Relaxed structures: amorphous Hf54Ta37La9 oxide

A learned potential made each cell by melting and quenching, and DFT then relaxed it at 0 K.

A cell of the glass, with its volume free (Hf17La3O66Ta11), relaxed in r2SCAN+rVV10:
97
Lattice="10.6824 0 0 0 10.6824 0 0 0 10.6824" pbc="T T T"
O 2.155 2.728 0.01
O 3.989 5.271 0.379
O 10.639 6.653 0.396
O 5.064 2.943 0.697
O 9.976 0.941 0.78
La 1.657 5.231 0.811
O 7.657 2.761 0.861
O 8.017 7.235 1.032
Hf 2.589 9.747 1.01
O 5.74 9.78 1.166
Ta 9.519 2.628 1.293
O 9.562 9.151 1.293
O 3.832 0.925 1.352
O 2.514 7.819 1.418
Ta 7.508 9.045 1.486
Hf 6.039 1.271 1.776
Ta 9.803 7.138 2.081
O 0.233 3.662 2.194
Hf 4.732 4.228 2.175
O 1.502 0.224 2.349
O 6.023 5.697 2.328
O 7.694 0.036 2.481
O 9.083 5.456 2.515
O 3.143 5.502 2.847
O 0.754 6.648 2.998
O 3.577 9.486 3.004
O 6.104 2.931 3.077
O 6.704 8.101 3.106
O 9.02 2.349 3.209
O 3.265 3.039 3.25
Hf 3.114 0.946 3.381
Hf 2.689 7.597 3.401
La 10.11 10.586 3.499
O 5.205 0.671 3.571
O 9.531 8.232 3.67
Hf 9.75 4.136 3.914
Hf 5.383 9.389 4.004
Ta 6.166 6.343 4.071
O 7.519 4.874 4.437
O 4.574 7.469 4.359
O 1.431 8.868 4.379
Ta 2.697 4.492 4.514
O 0.909 3.883 4.783
O 4.844 4.794 4.773
Hf 6.785 2.996 5.011
O 2.276 1.184 5.141
O 2.069 6.247 5.059
Hf 0.24 7.524 5.158
O 9.954 5.701 5.369
O 7.238 7.105 5.511
O 6.865 9.664 5.484
O 8.825 3.307 5.73
O 4.353 10.089 5.678
O 10.312 0.62 5.851
O 7.347 1.304 6.042
O 5.055 2.208 6.025
O 9.625 8.606 6.182
O 2.75 4.099 6.432
Hf 8.163 5.457 6.441
Ta 5.637 0.358 6.585
Hf 1.383 0.785 6.794
O 6.595 4.239 6.761
Hf 0.704 4.84 6.888
Ta 7.924 8.762 6.884
Hf 4.631 4.012 7.082
Hf 9.065 1.659 7.166
O 0.909 6.922 7.24
O 0.361 2.764 7.251
O 1.723 9.58 7.492
O 9.572 5.019 7.826
O 7.828 7.085 7.832
O 4.545 5.863 7.853
O 6.2 9.401 7.851
O 8.601 10.315 7.892
O 4.896 0.638 8.3
O 2.37 1.617 8.462
O 7.954 2.546 8.602
Ta 1.334 8.203 8.665
O 10.455 1.054 8.827
O 1.412 4.53 8.809
O 4.751 3.151 8.858
O 10.094 8.273 9.036
Ta 0.885 2.747 9.253
O 2.784 7.204 9.418
Ta 4.686 6.313 9.643
La 8.779 6.15 9.731
Ta 5.681 9.906 9.654
Hf 6.6 3.178 9.827
O 6.429 5.211 9.794
Hf 9.742 10.089 9.915
Hf 3.82 1.665 10.001
O 5.488 7.955 9.985
O 3.78 10.127 10.05
O 1.13 9.595 10.242
O 6.027 1.073 10.324
O 7.677 9.64 10.261
O 10.14 3.58 10.366

A cell of the glass, with its volume free (Hf17La2O67Ta12), relaxed in r2SCAN+rVV10:
98
Lattice="10.7935 0 0 0 10.7935 0 0 0 10.7935" pbc="T T T"
Ta 7.662 9.695 0.04
O 7.727 0.788 0.061
O 5.016 3.509 0.148
Ta 4.428 8.474 0.097
Hf 10.466 5.029 0.157
O 8.324 5.34 0.239
O 5.753 9.786 0.336
O 10.135 2.79 0.538
O 3.437 1.456 0.623
Hf 6.978 3.733 0.845
O 0.951 9.246 0.894
O 0.006 6.972 0.964
Hf 7.475 6.921 1.375
Hf 2.024 0.126 1.46
O 3.115 7.699 1.511
O 3.415 4.604 1.572
O 8.079 8.912 1.642
O 6.08 5.341 1.741
O 5.52 7.682 1.68
Hf 4.19 2.65 1.926
O 0.187 0.602 2.231
O 10.748 4.645 2.227
Ta 4.252 6.222 2.184
O 6.136 2.426 2.304
O 1.588 2.688 2.291
Ta 10.371 2.436 2.441
Hf 1.138 7.893 2.413
O 8.428 3.352 2.524
O 3.821 0.641 2.752
O 8.57 6.408 2.882
O 2.061 6.154 3.138
O 1.9 9.713 3.187
Ta 1.62 4.307 3.479
O 9.269 1.236 3.727
O 3.468 3.412 3.738
O 10.514 8.533 3.778
Hf 7.4 2.113 3.966
Hf 9.073 4.871 3.98
O 4.703 6.045 3.977
Ta 4.766 10.436 4.005
O 10.764 3.494 4.202
Hf 0.146 10.539 4.224
O 6.452 0.319 4.296
O 4.952 8.615 4.391
O 7.55 8.146 4.74
O 1.297 1.388 4.774
O 5.737 3.143 5.038
O 7.303 5.604 5.075
Ta 6.065 7.093 5.122
O 8.305 3.364 5.223
O 10.14 5.973 5.203
O 2.144 4.613 5.382
Hf 9.46 7.877 5.392
Ta 4.05 3.897 5.527
O 3.998 0.229 5.556
O 9.642 9.97 5.832
O 1.476 9.991 5.88
Ta 2.188 0.998 6.343
O 5.07 5.3 6.395
O 3.474 2.51 6.624
O 0.585 7.574 6.593
Hf 7.081 4.252 6.694
O 6.084 7.631 6.906
O 3.517 7.824 6.86
O 6.933 2.326 7.318
La 0.495 5.242 7.251
La 5.308 9.886 7.322
O 8.773 5.059 7.441
O 8.756 7.989 7.411
Ta 1.895 8.668 7.361
O 1.044 1.66 7.662
Hf 9.308 9.974 7.854
O 2.976 10.496 7.873
Hf 4.689 6.566 8.184
O 3.22 5.2 8.325
O 6.448 5.507 8.445
O 0.4 9.619 8.393
O 9.181 1.168 8.536
O 7.317 10.258 8.515
Hf 8.208 6.526 8.748
O 5.234 1.003 9.026
Ta 7.136 1.503 9.001
O 4.812 8.445 9.037
O 10.71 3.953 9.128
O 1.981 7.78 9.088
O 10.171 6.503 9.349
Hf 10.772 2.019 9.423
O 2.75 2.915 9.405
Hf 3.213 0.991 9.515
O 7.462 3.146 9.817
O 9.339 9.315 9.901
Ta 3.331 4.555 10.148
Hf 0.299 8.26 10.093
O 7.296 7.71 10.206
O 1.252 0.82 10.367
O 4.373 6.344 10.381
O 1.669 5.128 10.668
O 3.208 9.896 10.746

A cell of the glass, with its volume free (Hf17La4O70Ta12), relaxed in r2SCAN+rVV10:
103
Lattice="11.0134 0 0 0 11.0134 0 0 0 11.0134" pbc="T T T"
Hf 6.376 3.863 0.235
O 2.49 9.32 0.339
O 10.729 2.138 0.468
O 3.146 6.664 0.489
O 7.905 2.52 0.686
O 4.478 3.451 0.719
O 1.998 4.021 0.657
Ta 7.489 8.732 0.816
O 9.033 9.963 0.903
O 9.749 4.879 1.183
Hf 10.828 9.035 1.262
Hf 2.798 10.874 1.683
O 4.489 0.86 1.78
O 7.266 4.775 1.814
O 9.051 7.742 1.802
O 6.645 7.267 1.881
La 7.374 0.824 2.232
O 6.44 9.728 2.156
O 0.932 7.605 2.323
La 0.832 5.12 2.391
Hf 3.827 2.646 2.526
O 1.955 1.592 2.563
Ta 8.219 6.107 2.6
O 0.952 10.165 2.73
O 9.696 0.648 2.877
Hf 5.219 8.268 2.97
O 3.537 9.466 2.996
O 5.803 3.04 3.076
O 2.871 4.29 3.379
O 3.769 7.004 3.525
Ta 0.278 1.185 3.594
O 10.835 3.04 3.679
O 9.842 5.875 3.832
Hf 1.93 8.425 3.842
O 7.22 6.326 4.175
O 4.083 1.564 4.352
O 6.796 1.087 4.558
O 1.546 6.46 4.576
O 7.92 3.749 4.75
O 5.855 8.719 4.743
Ta 6.178 2.93 4.919
Hf 3.42 5.525 4.861
O 1.728 0.622 5.136
O 0.161 8.476 5.207
O 4.594 3.976 5.321
O 10.413 1.255 5.397
Ta 10.788 6.487 5.452
Hf 9.8 3.221 5.567
O 0.244 4.642 5.713
O 3.045 8.511 5.708
O 8.089 10.058 5.811
Ta 3.622 0.844 5.994
O 5.172 6.547 6.046
Hf 7.37 5.798 6.12
O 9.024 7.175 6.063
Ta 4.776 8.4 6.249
O 5.059 10.485 6.35
Ta 6.933 0.384 6.403
Hf 9.652 9.123 6.525
O 5.376 1.869 6.614
O 8.067 1.899 6.765
O 6.376 4.132 6.798
O 2.78 5.016 6.76
Ta 0.813 1.044 6.925
O 2.901 2.335 6.882
O 8.901 4.566 7.064
O 0.153 2.83 7.2
O 0.192 6.454 7.394
O 10.607 10.695 7.359
O 2.415 10.898 7.378
Hf 4.361 3.788 7.55
Hf 1.128 4.665 7.819
O 7.236 6.502 7.982
O 5.333 8.543 8.159
Hf 7.681 3.352 8.276
O 6.98 10.852 8.252
O 9.27 8.772 8.39
O 4.514 5.532 8.687
O 0.907 1.167 8.935
O 2.271 8.623 8.87
O 2.716 3.563 9.076
La 9.467 6.561 9.11
O 5.866 3.208 9.213
O 8.946 2.212 9.324
O 1.868 5.935 9.406
Hf 5.911 6.877 9.402
Ta 5.697 10.045 9.481
Hf 2.107 10.561 9.505
O 4.17 10.992 9.49
O 10.906 4.095 9.613
La 9.382 10.963 9.616
O 8.061 4.584 9.939
O 7.728 7.542 10.347
Hf 1.39 2.58 10.411
Ta 1.918 7.592 10.384
Hf 3.525 4.955 10.542
O 0.274 10.123 10.586
O 5.498 8.544 10.699
O 0.068 7.517 10.839
O 7.035 10.535 10.769
Ta 9.5 3.45 10.928
O 5.536 5.632 10.918
O 2.371 0.971 11.011

A cell of the glass, with its volume free (Hf17La2O67Ta12), relaxed in r2SCAN+rVV10:
98
Lattice="10.6939 0 0 0 10.6939 0 0 0 10.6939" pbc="T T T"
O 0.662 1.881 0.061
Ta 3.662 6.048 0.311
O 5.507 5.6 0.41
Ta 10.56 8.398 0.507
O 8.082 8.465 0.623
Hf 6.548 3.885 0.896
O 3.552 0.044 0.999
Hf 1.511 0.308 1.045
O 4.042 7.681 1.042
Hf 9.391 5.018 1.094
Hf 6.474 7.433 1.155
O 1.601 8.795 1.219
O 10.261 10.28 1.341
O 10.162 6.873 1.432
O 4.719 2.699 1.454
O 8.328 3.217 1.643
O 0.551 4.066 1.591
Hf 8.713 1.139 1.76
O 3.253 4.998 1.835
O 6.638 0.958 1.885
O 7.656 5.941 2.007
O 5.698 8.92 2.343
Hf 3.506 9.163 2.417
O 2.363 2.507 2.892
O 5.985 4.262 2.863
O 10.217 1.79 2.969
Ta 4.115 3.664 2.988
O 1.912 10.57 3.088
O 8.351 10.356 3.222
Ta 0.607 3.339 3.363
Ta 6.409 10.491 3.398
O 9.588 4.75 3.484
O 3.034 7.746 3.725
O 4.342 10.568 3.772
Ta 7.602 5.139 3.914
O 1.403 4.799 4.251
O 6.476 6.607 4.288
La 10.561 9.851 4.322
O 4.16 5.023 4.443
O 0.132 7.655 4.417
O 4.317 2.441 4.506
Ta 2.883 0.97 4.637
O 6.563 1.084 4.832
O 6.715 9.224 4.923
O 1.121 2.008 5.042
O 7.132 3.751 5.021
Ta 3.435 6.574 5.099
Hf 10.691 5.929 5.229
O 8.576 6.063 5.49
O 2.095 10.199 5.609
O 9.192 1.024 5.714
Hf 7.197 7.511 5.963
Hf 5.835 2.695 6.112
O 10.151 3.902 6.073
O 4.625 7.502 6.166
O 8.986 8.843 6.199
O 2.06 6.175 6.292
Hf 7.51 10.556 6.281
O 3.383 1.326 6.524
Ta 10.449 2.164 6.523
O 4.375 3.688 7.16
O 6.225 1.094 7.293
O 10.489 6.507 7.261
O 0.1 10.378 7.441
O 6.407 6.391 7.464
O 6.544 9.006 7.491
O 7.124 3.39 7.598
O 1.485 8.365 7.672
Hf 2.33 10.359 7.731
O 1.265 1.754 7.839
Ta 10.176 8.488 7.818
Ta 3.048 2.782 8.06
Ta 5.083 7.749 8.146
O 3.917 9.196 8.119
O 8.357 0.032 8.168
O 9.484 2.33 8.236
La 8.521 5.168 8.174
O 1.72 4.254 8.251
Hf 1.619 6.374 8.373
O 8.513 7.657 8.448
Hf 7.418 1.798 8.807
O 3.6 1.073 8.942
O 3.715 6.549 8.959
Hf 10.35 0.713 9.263
Hf 7.562 9.278 9.457
O 0.269 7.447 9.575
O 9.717 9.453 9.624
O 1.427 10.391 9.754
O 6.238 0.115 9.874
O 10.258 4.657 9.929
O 5.991 7.938 9.887
O 6.113 2.704 10.043
O 3.265 3.256 9.972
O 8.689 1.155 10.445
Hf 1.269 3.8 10.38
O 7.858 4.912 10.4
O 1.873 5.771 10.423
Hf 4.749 1.251 10.583

A cell of the glass, with its volume free (Hf17La3O66Ta11), relaxed in r2SCAN+rVV10:
97
Lattice="10.8919 0 0 0 10.8919 0 0 0 10.8919" pbc="T T T"
O 7.316 7.348 0.089
O 2.659 5.38 0.284
O 0.277 3.861 0.363
Hf 2.049 7.311 0.394
O 7.323 3.684 0.631
O 3.458 0.331 0.683
O 3.169 3.093 0.848
O 6.06 9.531 0.937
O 3.527 8.147 1.362
O 0.123 9.499 1.439
O 7.83 1.098 1.494
O 5.537 1.601 1.546
O 8.671 5.718 1.554
Ta 9.702 0.032 1.697
Ta 1.76 4.212 1.741
O 0.889 6.197 1.767
Hf 3.629 1.644 2.308
O 9.904 1.91 2.324
La 7.443 7.809 2.34
O 8.338 9.988 2.632
Hf 6.182 10.752 2.603
O 1.755 2.361 2.709
Ta 10.127 5.832 2.76
O 9.775 7.787 2.883
O 0.147 4.155 3.089
O 2.874 4.984 3.072
O 4.138 10.796 3.216
Ta 8.117 2.238 3.259
O 10.812 10.852 3.423
O 7.482 3.903 3.484
Ta 0.238 8.946 3.625
O 2.107 8.642 3.758
O 5.83 9.121 3.846
O 4.384 2.485 3.971
O 6.592 6.454 4.004
O 6.839 1.126 4.087
Hf 0.383 2.134 4.232
Hf 2.527 6.478 4.308
O 0.511 6.649 4.327
O 9.185 5.636 4.404
O 9.278 2.134 4.768
Hf 3.817 9.567 4.856
O 4.164 7.447 4.954
Hf 7.414 4.991 5.323
O 1.38 0.886 5.439
Ta 6.249 7.79 5.364
O 7.935 8.574 5.391
O 10.731 9.131 5.434
Ta 4.899 2.209 5.744
O 0.668 3.533 5.76
O 6.283 3.518 5.86
Hf 10.636 5.436 5.927
O 4.405 0.314 5.959
O 2.206 5.697 6.067
O 2.511 9.183 6.426
O 8.918 4.349 6.527
O 5.215 8.979 6.537
O 3.465 2.95 6.596
O 6.408 6.354 6.589
O 9.768 7.021 6.813
Hf 0.929 10.401 6.759
O 9.789 0.075 6.942
Hf 9.04 9.049 6.997
La 8.512 2.046 7.139
O 6.211 1.481 7.213
Hf 1.897 3.863 7.497
La 3.772 7.197 7.607
Hf 5.496 10.615 7.805
O 7.459 10.001 7.876
O 0.476 5.344 7.962
O 10.873 8.866 8.229
O 3.34 5.047 8.378
O 10.885 2.747 8.45
O 1.064 0.114 8.715
Hf 10.108 6.698 8.777
O 8.534 7.999 8.788
O 3.842 10.834 8.983
O 2.512 2.798 9.206
O 5.469 8.842 9.228
O 8.853 5.237 9.519
O 3.194 7.69 9.698
O 8.514 2.181 9.808
O 6.53 0.305 9.859
Hf 2.477 0.948 9.943
O 5.266 2.677 9.916
Hf 7.332 9.197 9.891
Ta 0.176 9.654 10.026
Hf 3.958 4.224 10.059
O 5.697 5.328 10.124
Ta 10.33 2.592 10.166
O 0.175 7.644 10.344
O 1.947 9.586 10.594
O 9.192 10.069 10.694
Ta 6.674 1.926 10.842
Ta 7.477 5.418 10.756
Hf 4.162 9.347 10.778
O 0.187 0.956 10.874

A cell of the glass, with its volume free (Hf17La3O66Ta11), relaxed in r2SCAN+rVV10:
97
Lattice="10.9759 0 0 0 10.9759 0 0 0 10.9759" pbc="T T T"
O 8.326 6.859 0.018
Hf 8.379 2.486 0.123
O 1.528 3.042 0.234
O 7.689 4.408 0.423
O 2.569 10.136 0.433
Ta 4.482 2.768 0.65
O 4.707 7.993 0.707
O 0.535 0.352 1.341
O 9.332 9.548 1.347
O 5.687 10.887 1.479
O 8.324 1.203 1.619
O 9.784 3.493 1.62
Hf 3.86 6.398 1.606
O 3.24 1.646 1.694
O 3.808 4.291 1.74
Ta 0.635 3.661 1.783
Hf 6.176 8.93 1.838
O 2.283 7.966 1.893
Ta 1.642 9.971 2.092
O 5.708 2.772 2.218
O 5.75 5.831 2.214
O 0.711 5.495 2.252
La 8.26 5.508 2.399
O 7.764 7.757 2.568
O 0.225 8.88 2.785
Hf 6.794 1.02 2.878
Ta 9.136 9.021 3.108
O 1.285 2.692 3.206
O 4.806 8.33 3.332
O 7.419 10.059 3.251
Hf 1.076 7.116 3.389
Ta 5.094 4.419 3.467
O 3.233 5.954 3.506
O 2.546 10.656 3.509
Hf 3.011 1.681 3.744
O 6.942 4.017 3.952
O 10.04 7.304 4.105
O 5.191 0.951 4.278
O 8.187 1.664 4.371
O 3.91 3.338 4.402
O 9.801 10.351 4.387
O 9.347 4.8 4.57
Ta 4.049 7.345 4.691
O 5.289 5.808 4.948
O 2.191 7.731 4.933
Ta 8.198 3.476 5.376
O 2.014 1.392 5.595
Ta 9.192 0.491 5.749
O 7.701 7.336 5.781
Hf 9.411 6.445 5.948
Hf 5.792 0.767 6.195
O 7.6 10.733 6.23
O 9.57 2.379 6.337
O 4.813 7.831 6.341
O 6.753 2.519 6.396
O 4.143 10.483 6.439
O 7.748 4.897 6.605
Hf 6.304 6.424 6.927
O 10.568 5.174 7.039
O 10.803 7.94 7.118
O 10.418 10.858 7.12
Ta 2.772 0.839 7.15
O 4.322 1.919 7.208
O 4.734 5.103 7.497
O 2.084 10.025 7.754
Hf 4.8 9.196 7.91
O 6.529 8.178 8.15
Ta 0.309 9.501 8.224
O 5.943 0.015 8.254
La 10.823 3.108 8.376
La 5.977 3.309 8.436
O 1.708 5.051 8.471
O 9.009 6.758 8.465
O 1.834 1.681 8.617
Hf 0.181 6.379 8.568
O 3.728 7.543 8.701
O 6.719 5.683 8.929
Hf 3.5 5.516 9.005
O 8.371 3.43 9.117
O 9.541 9.397 9.362
O 1.104 8.046 9.457
Hf 7.956 8.232 9.569
Ta 8.372 5.298 9.799
O 4.368 9.75 9.766
O 0.575 10.701 9.803
O 10.344 5.059 9.881
O 7.99 0.578 10.12
O 4.334 4.031 10.124
Hf 5.93 0.129 10.302
O 3.95 1.329 10.32
O 10.207 1.869 10.394
Hf 3.041 8.37 10.448
Hf 1.925 1.085 10.681
O 6.212 2.209 10.731
O 2.913 6.305 10.835
O 6.857 9.267 10.878
Hf 9.772 10.882 10.864
